Relaxed structures: R-3m Sb(0001) on P21/c TaON(100)

5 cells of Sb(0001) on 3 of TaON(100), with [10-10] along [011]; the film is strained by +0.4% and −4.2% in the plane and +2.5% along its normal. The learned potential PET-MAD placed the film on the substrate, for up to three pairs of terminations. DFT then relaxed up to 6 Å on each side of the interface, with the rest of the substrate held and the rest of the film rigid, and the same atoms of each slab alone.

The interface (N48O48Sb40Ta48), relaxed in r2SCAN+rVV10:
184
Lattice="5.0313 5.1739 0 -10.0627 5.1739 0 0 0 48" pbc="T T F"
O -3.683 2.797 6.768
O 1.349 2.797 6.768
O -8.894 5.383 6.769
O -3.862 5.383 6.769
O 1.169 5.383 6.769
O -3.683 7.971 6.768
Ta -4.674 3.987 7.914
Ta 0.358 3.987 7.914
Ta -7.905 6.575 7.911
Ta -2.874 6.575 7.911
Ta 2.157 6.575 7.911
Ta -4.674 9.161 7.914
N -1.252 2.757 8.504
N -6.296 5.346 8.502
N -1.265 5.346 8.502
N 3.767 5.346 8.502
N -6.283 7.931 8.504
N -1.252 7.931 8.504
N -3.812 2.645 9.257
N 1.22 2.645 9.257
N -8.768 5.233 9.256
N -3.737 5.233 9.256
N 1.295 5.233 9.256
N -3.812 7.819 9.257
Ta -0.277 1.399 9.87
Ta -7.27 3.986 9.868
Ta -2.238 3.986 9.868
Ta 2.793 3.986 9.868
Ta -5.309 6.573 9.87
Ta -0.277 6.573 9.87
O -1.636 2.288 10.996
O -5.911 4.876 10.995
O -0.88 4.875 10.995
O 4.152 4.875 10.995
O -6.667 7.462 10.996
O -1.636 7.462 10.996
O 0.857 1.373 11.649
O -3.372 3.96 11.648
O 1.659 3.96 11.648
O -4.174 6.547 11.649
O 0.858 6.547 11.649
O -3.372 9.134 11.648
Ta -2.74 2.242 12.753
Ta -4.807 4.829 12.753
Ta 0.225 4.829 12.753
Ta -7.772 7.416 12.753
Ta -2.74 7.416 12.753
Ta -4.807 10.003 12.753
N -1.29 0.995 13.484
N -6.257 3.582 13.484
N -1.226 3.582 13.484
N -6.321 6.169 13.484
N -1.29 6.169 13.484
N -6.257 8.756 13.484
N -3.805 3.473 14.043
N 1.226 3.473 14.043
N -8.773 6.06 14.043
N -3.742 6.06 14.043
N 1.29 6.06 14.043
N -3.805 8.647 14.043
Ta -0.225 2.226 14.775
Ta -7.322 4.813 14.775
Ta -2.291 4.813 14.775
Ta 2.74 4.813 14.775
Ta -5.256 7.4 14.775
Ta -0.225 7.4 14.775
O -0.864 0.496 15.899
O -1.652 3.083 15.899
O -5.895 5.67 15.899
O -0.864 5.67 15.899
O -6.683 8.257 15.899
O -1.652 8.257 15.899
O -4.168 2.208 16.517
O 0.864 2.208 16.517
O -8.411 4.795 16.517
O -3.379 4.795 16.517
O 1.652 4.795 16.517
O -4.168 7.382 16.517
Ta 0.225 0.478 17.641
Ta -2.74 3.065 17.641
Ta 2.291 3.065 17.641
Ta -4.807 5.652 17.641
Ta 0.225 5.652 17.641
Ta -2.74 8.239 17.641
N -1.29 1.818 18.372
N -6.257 4.405 18.372
N -1.226 4.405 18.372
N 3.805 4.405 18.372
N -6.321 6.992 18.372
N -1.29 6.992 18.372
N 1.29 1.709 18.931
N -3.805 4.296 18.931
N 1.226 4.296 18.931
N -3.742 6.883 18.931
N 1.29 6.883 18.931
N -3.805 9.47 18.931
Ta -5.256 3.049 19.663
Ta -0.225 3.049 19.663
Ta -7.322 5.636 19.663
Ta -2.291 5.636 19.663
Ta 2.74 5.636 19.663
Ta -5.256 8.223 19.663
O -0.859 1.323 20.78
O -6.696 3.905 20.775
O -1.657 3.91 20.779
O 3.377 3.91 20.781
O -5.886 6.5 20.779
O -0.853 6.489 20.777
O -4.154 3.023 21.413
O 0.88 3.02 21.413
O -8.427 5.606 21.419
O -3.386 5.611 21.424
O 1.642 5.605 21.415
O -4.152 8.191 21.424
Ta 0.258 1.308 22.537
Ta -2.767 3.896 22.536
Ta 2.253 3.894 22.535
Ta -4.76 6.487 22.545
Ta 0.261 6.479 22.529
Ta -2.787 9.068 22.544
N -6.254 5.234 23.132
N -1.271 2.66 23.162
N -1.231 5.238 23.184
N 3.803 5.233 23.17
N -6.299 7.832 23.172
N -1.296 7.815 23.15
N 1.297 2.547 23.888
N -3.737 2.552 23.871
N -8.849 5.137 23.901
N -3.793 5.139 23.915
N 1.224 5.138 23.884
N -3.743 7.725 23.936
Ta -2.18 1.334 24.481
Ta -5.367 3.913 24.469
Ta -0.328 3.914 24.534
Ta -7.21 6.496 24.472
Ta -2.157 6.499 24.514
Ta -5.394 9.091 24.538
O -1.06 2.382 25.63
O -6.518 4.965 25.595
O 3.489 4.992 25.629
O -0.969 7.573 25.602
O -1.422 5 25.67
O -6.191 7.586 25.662
Sb 1.167 3.879 27.744
Sb -2.988 2.93 27.935
Sb -4.722 10.004 27.889
Sb -2.064 6.933 28.138
Sb -5.771 5.866 28.157
Sb -0.531 2.114 29.265
Sb 0.448 6.199 29.387
Sb -6.575 8.376 29.393
Sb -7.574 4.179 29.662
Sb -3.545 5.133 29.808
Sb -1.204 4.39 31.941
Sb 2.811 5.431 31.934
Sb -8.255 6.467 31.944
Sb -4.229 7.503 31.947
Sb -5.237 3.351 31.952
Sb -2.9 2.628 33.486
Sb 1.125 3.663 33.486
Sb -5.919 5.732 33.486
Sb -1.893 6.767 33.486
Sb -4.912 9.872 33.486
Sb -0.545 1.96 35.804
Sb -7.589 4.029 35.804
Sb -3.564 5.064 35.804
Sb 0.461 6.099 35.804
Sb -6.583 8.168 35.804
Sb -5.25 3.303 37.335
Sb -1.225 4.338 37.335
Sb 2.801 5.372 37.335
Sb -8.268 6.407 37.335
Sb -4.243 7.442 37.335
Sb -2.909 2.542 39.714
Sb 1.116 3.577 39.714
Sb -5.928 5.647 39.714
Sb -1.903 6.682 39.714
Sb -4.922 9.786 39.714
Sb -0.569 1.816 41.258
Sb -3.588 4.92 41.258
Sb 0.437 5.955 41.258
Sb -6.607 8.024 41.258
Sb -2.582 9.059 41.258

The strained slab of R-3m Sb(0001) alone (Sb40), relaxed in r2SCAN+rVV10:
40
Lattice="5.0313 5.1739 0 -10.0627 5.1739 0 0 0 26.88" pbc="T T F"
Sb -2.862 2.807 6.827
Sb 1.162 3.838 6.827
Sb -5.882 5.907 6.828
Sb -1.854 6.941 6.826
Sb -4.875 10.046 6.827
Sb -0.521 2.08 8.367
Sb -7.566 4.148 8.367
Sb -3.539 5.185 8.368
Sb 0.487 6.22 8.366
Sb -6.559 8.289 8.365
Sb -5.226 3.387 10.751
Sb -1.2 4.422 10.751
Sb 2.825 5.457 10.751
Sb -8.244 6.491 10.75
Sb -4.218 7.526 10.751
Sb -2.886 2.66 12.282
Sb 1.14 3.694 12.282
Sb -5.904 5.764 12.282
Sb -1.879 6.799 12.282
Sb -4.898 9.903 12.282
Sb -0.531 1.991 14.6
Sb -7.575 4.061 14.6
Sb -3.55 5.095 14.6
Sb 0.475 6.13 14.6
Sb -6.569 8.2 14.6
Sb -5.236 3.334 16.131
Sb -1.21 4.369 16.131
Sb 2.815 5.404 16.131
Sb -8.254 6.439 16.131
Sb -4.229 7.473 16.131
Sb -2.895 2.574 18.51
Sb 1.13 3.609 18.51
Sb -5.914 5.678 18.51
Sb -1.889 6.713 18.51
Sb -4.907 9.817 18.51
Sb -0.555 1.847 20.054
Sb -7.599 3.917 20.054
Sb -3.574 4.951 20.054
Sb 0.451 5.986 20.054
Sb -6.593 8.056 20.054
